Relaxed crystal structures

Ge5Sb4I10 (P-3m1), relaxed in r2SCAN+rVV10:
{"group": "P-3m1", "cell": {"a": 4.224, "c": 43.156}, "sites": [["Sb", "2d", "1/3", "2/3", 0.0276], ["Sb", "2c", 0, 0, 0.0635], ["I", "2d", "2/3", "1/3", 0.139], ["Ge", "2d", "1/3", "2/3", 0.1796], ["I", "2c", 0, 0, 0.2199], ["I", "2d", "2/3", "1/3", 0.2987], ["Ge", "2d", "1/3", "2/3", 0.3392], ["I", "2c", 0, 0, 0.3797], ["I", "2d", "1/3", "2/3", 0.4595], ["Ge", "1b", 0, 0, 0.5]]}

Ge2Sb2TeI5 (P3m1), relaxed in r2SCAN+rVV10:
{"group": "P3m1", "cell": {"a": 4.232, "c": 45.955}, "sites": [["Sb", "1b", "1/3", "2/3", 0.0169], ["Te", "1c", "2/3", "1/3", 0.0872], ["Sb", "1b", "1/3", "2/3", 0.1242], ["I", "1a", 0, 0, 0.1688], ["I", "1c", "2/3", "1/3", 0.2418], ["Ge", "1b", "1/3", "2/3", 0.2798], ["I", "1a", 0, 0, 0.3177], ["I", "1c", "2/3", "1/3", 0.3916], ["Ge", "1b", "1/3", "2/3", 0.4295], ["I", "1a", 0, 0, 0.4675], ["I", "1c", "2/3", "1/3", 0.5413], ["Ge", "1b", "1/3", "2/3", 0.5793], ["I", "1a", 0, 0, 0.6172], ["I", "1c", "2/3", "1/3", 0.6911], ["Ge", "1b", "1/3", "2/3", 0.729], ["I", "1a", 0, 0, 0.767], ["I", "1c", "2/3", "1/3", 0.84], ["Sb", "1b", "1/3", "2/3", 0.8846], ["Te", "1a", 0, 0, 0.9216], ["Sb", "1c", "2/3", "1/3", 0.9829]]}
